Relaxed structures: I-4 Ni3P(110) on Fm-3m LiF(100)

3 cells of Ni3P(110) on 10 of LiF(100), with [1-1-3] along [01-2]; the film is strained by +0.3% and −3.1% in the plane and +1.9% along its normal. The learned potential PET-MAD placed the film on the substrate, for up to three pairs of terminations. DFT then relaxed up to 6 Å on each side of the interface, with the rest of the substrate held and the rest of the film rigid, and the same atoms of each slab alone.

The interface (90 F, 90 Li, 72 Ni and 24 P atoms), relaxed in r2SCAN+rVV10:
276
Lattice="2.8046 8.4139 0 -8.4139 2.8046 0 0 0 43.2" pbc="T T F"
F -4.202 1.402 6.861
F -1.398 1.402 6.861
Li -5.608 2.803 6.943
Li -2.803 2.803 6.943
Li 0.002 2.803 6.943
F -7.007 4.207 6.861
F -4.202 4.207 6.861
F -1.398 4.207 6.861
Li -5.608 5.607 6.943
Li -2.803 5.607 6.943
Li 0.001 5.607 6.943
F -7.007 7.011 6.861
F -4.202 7.011 6.861
F -1.398 7.011 6.861
F 1.407 7.011 6.861
Li -5.608 8.412 6.943
Li -2.803 8.412 6.943
Li 0.001 8.412 6.943
F -4.202 9.816 6.861
Li -5.608 11.217 6.943
Li -4.203 1.404 8.876
Li -1.398 1.404 8.876
F -8.411 2.804 8.887
F -5.607 2.804 8.887
F -2.802 2.804 8.887
F 0.003 2.804 8.887
Li -7.007 4.209 8.876
Li -4.203 4.209 8.876
Li -1.398 4.209 8.876
F -5.607 5.609 8.887
F -2.802 5.609 8.887
F 0.003 5.609 8.887
Li -7.007 7.013 8.876
Li -4.203 7.013 8.876
Li -1.398 7.013 8.876
Li 1.407 7.013 8.876
F -5.607 8.413 8.887
F -2.802 8.413 8.887
F 0.003 8.413 8.887
Li -4.203 9.818 8.876
Li 0 0 10.876
F -4.207 1.402 10.876
F -1.402 1.402 10.876
Li -5.609 2.805 10.876
Li -2.805 2.805 10.876
Li 0 2.805 10.876
F -7.012 4.207 10.876
F -4.207 4.207 10.876
F -1.402 4.207 10.876
F 1.402 4.207 10.876
Li -5.609 5.609 10.876
Li -2.805 5.609 10.876
Li 0 5.609 10.876
F -4.207 7.012 10.876
F -1.402 7.012 10.876
F 1.402 7.012 10.876
Li -5.609 8.414 10.876
Li -2.805 8.414 10.876
Li 0 8.414 10.876
F -4.207 9.816 10.876
F 0 0 12.859
Li -4.207 1.402 12.859
Li -1.402 1.402 12.859
F -5.609 2.805 12.859
F -2.805 2.805 12.859
F 0 2.805 12.859
Li -7.012 4.207 12.859
Li -4.207 4.207 12.859
Li -1.402 4.207 12.859
Li 1.402 4.207 12.859
F -5.609 5.609 12.859
F -2.805 5.609 12.859
F 0 5.609 12.859
Li -4.207 7.012 12.859
Li -1.402 7.012 12.859
Li 1.402 7.012 12.859
F -5.609 8.414 12.859
F -2.805 8.414 12.859
F 0 8.414 12.859
Li -4.207 9.816 12.859
Li 0 0 14.843
F -4.207 1.402 14.843
F -1.402 1.402 14.843
Li -5.609 2.805 14.843
Li -2.805 2.805 14.843
Li 0 2.805 14.843
F -7.012 4.207 14.843
F -4.207 4.207 14.843
F -1.402 4.207 14.843
F 1.402 4.207 14.843
Li -5.609 5.609 14.843
Li -2.805 5.609 14.843
Li 0 5.609 14.843
F -4.207 7.012 14.843
F -1.402 7.012 14.843
F 1.402 7.012 14.843
Li -5.609 8.414 14.843
Li -2.805 8.414 14.843
Li 0 8.414 14.843
F -4.207 9.816 14.843
F 0 0 16.826
Li -4.207 1.402 16.826
Li -1.402 1.402 16.826
F -5.609 2.805 16.826
F -2.805 2.805 16.826
F 0 2.805 16.826
Li -7.012 4.207 16.826
Li -4.207 4.207 16.826
Li -1.402 4.207 16.826
Li 1.402 4.207 16.826
F -5.609 5.609 16.826
F -2.805 5.609 16.826
F 0 5.609 16.826
Li -4.207 7.012 16.826
Li -1.402 7.012 16.826
Li 1.402 7.012 16.826
F -5.609 8.414 16.826
F -2.805 8.414 16.826
F 0 8.414 16.826
Li -4.207 9.816 16.826
F -1.404 1.407 18.803
Li -5.608 2.808 18.808
Li -2.808 2.811 18.81
Li -0.002 2.808 18.808
F -7.008 4.217 18.806
F -4.204 4.221 18.812
F -1.402 4.215 18.815
F 1.402 4.209 18.811
Li -5.609 5.614 18.81
Li -2.804 5.612 18.811
Li -0.002 5.606 18.81
F -4.206 7.01 18.816
F -1.402 7.004 18.811
F 1.4 7.001 18.811
Li -5.611 8.409 18.81
Li -2.803 8.409 18.809
Li -0.001 8.41 18.807
Li 2.803 8.412 18.807
F -4.208 9.807 18.807
F -1.403 9.814 18.803
F -0.002 0 20.752
Li -4.205 1.402 20.791
Li -1.411 1.404 20.774
F -5.603 2.815 20.758
F -2.807 2.819 20.777
F 0.007 2.823 20.794
Li -7.009 4.216 20.795
Li -4.21 4.222 20.807
Li -1.407 4.21 20.82
Li 1.399 4.206 20.801
F -5.61 5.635 20.826
F -2.796 5.628 20.834
F -0.004 5.598 20.835
Li -4.205 7.014 20.819
Li -1.395 7.012 20.802
Li 1.401 6.999 20.811
F -5.618 8.385 20.815
F -2.796 8.396 20.796
F -0.009 8.402 20.776
Li -4.208 9.81 20.778
F -4.21 1.415 22.749
F -1.412 1.392 22.706
Li -8.407 2.808 22.694
Li -5.617 2.807 22.698
F -7.018 4.195 22.747
Li 0.043 8.44 22.748
F -4.198 9.831 22.696
Li -2.843 2.781 22.758
Li -0.037 2.754 22.757
F -4.226 4.213 22.782
F -1.429 4.187 22.83
Li -5.631 5.572 22.848
Li -2.825 5.583 22.82
Li 0.017 5.618 22.848
F 1.423 7.008 22.756
Li -5.584 8.457 22.815
Li -2.784 8.474 22.778
F -4.177 7.037 22.893
F -1.347 7.06 22.929
F 1.359 4.174 22.992
Ni 0.806 3.726 25.389
Ni -3.733 7.23 25.431
Ni -1.112 7.447 25.371
Ni -1.823 3.502 25.47
Ni -5.783 2.8 25.573
Ni -5.573 10.96 25.558
P -0.283 1.914 25.683
P -2.193 5.651 25.729
P -4.037 9.382 25.702
Ni -2.26 0.995 25.78
Ni -4.162 4.729 25.789
Ni -6.022 8.486 25.831
P -3.713 2.594 26.085
P -5.595 6.349 26.127
P 0.918 7.271 26.067
Ni -6.74 4.576 26.648
Ni -0.184 5.474 26.593
Ni -2.03 9.202 26.593
Ni -0.664 0.668 27.633
Ni -0.446 3.12 27.61
Ni -2.523 4.385 27.61
Ni -2.321 6.853 27.617
Ni -4.37 8.128 27.605
Ni -4.202 10.6 27.669
Ni -0.209 7.91 27.927
Ni -4.877 3.244 27.963
Ni -6.757 6.992 27.962
Ni -2.807 1.938 28.082
Ni -4.679 5.678 28.097
Ni 1.868 6.628 28.089
Ni -7.028 4.445 29.013
Ni -0.481 5.383 28.98
Ni -2.351 9.115 28.982
P -0.796 1.87 29.358
P -2.665 5.594 29.351
P -4.541 9.322 29.359
P 0.567 7.065 29.847
P -4.108 2.381 29.855
P -5.976 6.128 29.863
Ni -2.13 3.521 29.966
Ni -3.992 7.256 29.97
Ni 2.549 8.198 29.971
Ni -6.224 2.575 30.332
Ni 0.319 3.525 30.332
Ni -4.503 4.516 30.311
Ni -1.548 7.256 30.327
Ni -6.375 8.264 30.309
Ni 0.172 9.195 30.304
Ni -0.805 1.69 31.647
Ni -2.675 5.429 31.647
Ni -4.545 9.169 31.647
Ni -6.62 4.738 31.693
Ni -0.076 5.672 31.693
Ni -1.946 9.412 31.693
Ni -3.281 2.949 32.013
Ni -5.151 6.688 32.013
Ni 1.393 7.623 32.013
P -7.732 2.909 32.096
P -1.187 3.843 32.096
P -3.057 7.583 32.096
P -4.609 4.633 32.631
P -6.479 8.372 32.631
P 0.065 9.307 32.631
Ni -5.76 2.753 32.977
Ni 0.784 3.688 32.977
Ni -1.086 7.428 32.977
Ni -1.611 2.537 33.866
Ni -3.481 6.277 33.866
Ni -5.351 10.016 33.866
Ni -7.961 4.04 34.002
Ni -1.417 4.974 34.002
Ni -3.287 8.714 34.002
Ni -3.97 1.346 34.334
Ni -5.84 5.086 34.334
Ni 0.704 6.021 34.334
Ni -3.741 3.773 34.361
Ni -5.611 7.513 34.361
Ni 0.934 8.448 34.361
Ni -6.021 2.577 35.341
Ni 0.524 3.512 35.341
Ni -1.346 7.251 35.341
P -8.145 2.73 35.847
P -1.601 3.665 35.847
P -3.47 7.405 35.847
Ni -1.175 1.55 36.185
Ni -3.045 5.29 36.185
Ni -4.915 9.029 36.185
P -4.962 4.242 36.303
P 1.583 5.177 36.303
P -0.287 8.916 36.303
Ni -3.439 2.671 36.481
Ni -7.065 4.479 36.462
Ni -0.521 5.414 36.462
Ni -5.309 6.411 36.481
Ni 1.235 7.346 36.481
Ni -2.39 9.153 36.462

The strained slab of I-4 Ni3P(110) alone (72 Ni and 24 P atoms), relaxed in r2SCAN+rVV10:
96
Lattice="2.8046 8.4139 0 -8.4139 2.8046 0 0 0 24" pbc="T T F"
Ni -5.761 2.81 6.505
Ni -1.821 3.494 6.493
Ni 0.783 3.744 6.505
Ni -3.691 7.233 6.493
Ni -1.087 7.484 6.505
Ni -5.561 10.973 6.493
P -0.28 1.913 6.64
P -2.151 5.653 6.64
P -4.02 9.392 6.64
Ni -2.255 1.006 6.804
Ni -4.125 4.745 6.804
Ni -5.995 8.485 6.803
P -3.713 2.604 7.093
P -5.582 6.344 7.094
P 0.962 7.279 7.093
Ni -6.729 4.564 7.625
Ni -0.186 5.499 7.625
Ni -2.055 9.238 7.625
Ni -0.637 0.66 8.614
Ni -0.451 3.114 8.626
Ni -2.507 4.4 8.614
Ni -2.321 6.853 8.625
Ni -4.377 8.139 8.614
Ni -4.191 10.593 8.625
Ni -4.878 3.248 8.956
Ni -6.748 6.988 8.957
Ni -0.204 7.923 8.956
Ni -2.798 1.947 9.089
Ni -4.668 5.687 9.09
Ni 1.876 6.622 9.089
Ni -7.019 4.446 9.998
Ni -0.474 5.381 9.998
Ni -2.344 9.12 9.997
P -0.789 1.858 10.355
P -2.659 5.598 10.355
P -4.529 9.337 10.355
P -4.1 2.389 10.858
P -5.97 6.128 10.858
P 0.575 7.063 10.857
Ni -2.118 3.522 10.971
Ni -3.988 7.262 10.971
Ni 2.556 8.197 10.971
Ni -6.217 2.582 11.337
Ni 0.327 3.517 11.337
Ni -4.497 4.522 11.31
Ni -1.543 7.256 11.337
Ni -6.367 8.262 11.31
Ni 0.178 9.196 11.31
Ni -0.798 1.69 12.65
Ni -2.668 5.43 12.65
Ni -4.537 9.169 12.65
Ni -6.613 4.738 12.696
Ni -0.069 5.673 12.696
Ni -1.938 9.412 12.696
Ni -3.274 2.949 13.016
Ni -5.144 6.688 13.016
Ni 1.401 7.623 13.016
P -7.724 2.909 13.099
P -1.18 3.844 13.099
P -3.05 7.583 13.099
P -4.602 4.633 13.634
P -6.471 8.372 13.634
P 0.073 9.307 13.634
Ni -5.753 2.754 13.98
Ni 0.791 3.689 13.98
Ni -1.078 7.428 13.98
Ni -1.604 2.537 14.869
Ni -3.474 6.277 14.869
Ni -5.343 10.017 14.869
Ni -7.954 4.04 15.005
Ni -1.41 4.975 15.005
Ni -3.28 8.714 15.005
Ni -3.963 1.347 15.337
Ni -5.833 5.086 15.337
Ni 0.712 6.021 15.337
Ni -3.733 3.774 15.364
Ni -5.603 7.513 15.364
Ni 0.941 8.448 15.364
Ni -6.013 2.577 16.344
Ni 0.531 3.512 16.344
Ni -1.339 7.251 16.344
P -8.137 2.731 16.85
P -1.593 3.666 16.85
P -3.463 7.405 16.85
Ni -1.168 1.551 17.188
Ni -3.038 5.29 17.188
Ni -4.908 9.03 17.188
P -4.954 4.242 17.305
P 1.59 5.177 17.305
P -0.28 8.917 17.305
Ni -3.432 2.671 17.484
Ni -7.058 4.479 17.465
Ni -0.513 5.414 17.465
Ni -5.301 6.411 17.484
Ni 1.243 7.346 17.484
Ni -2.383 9.154 17.465
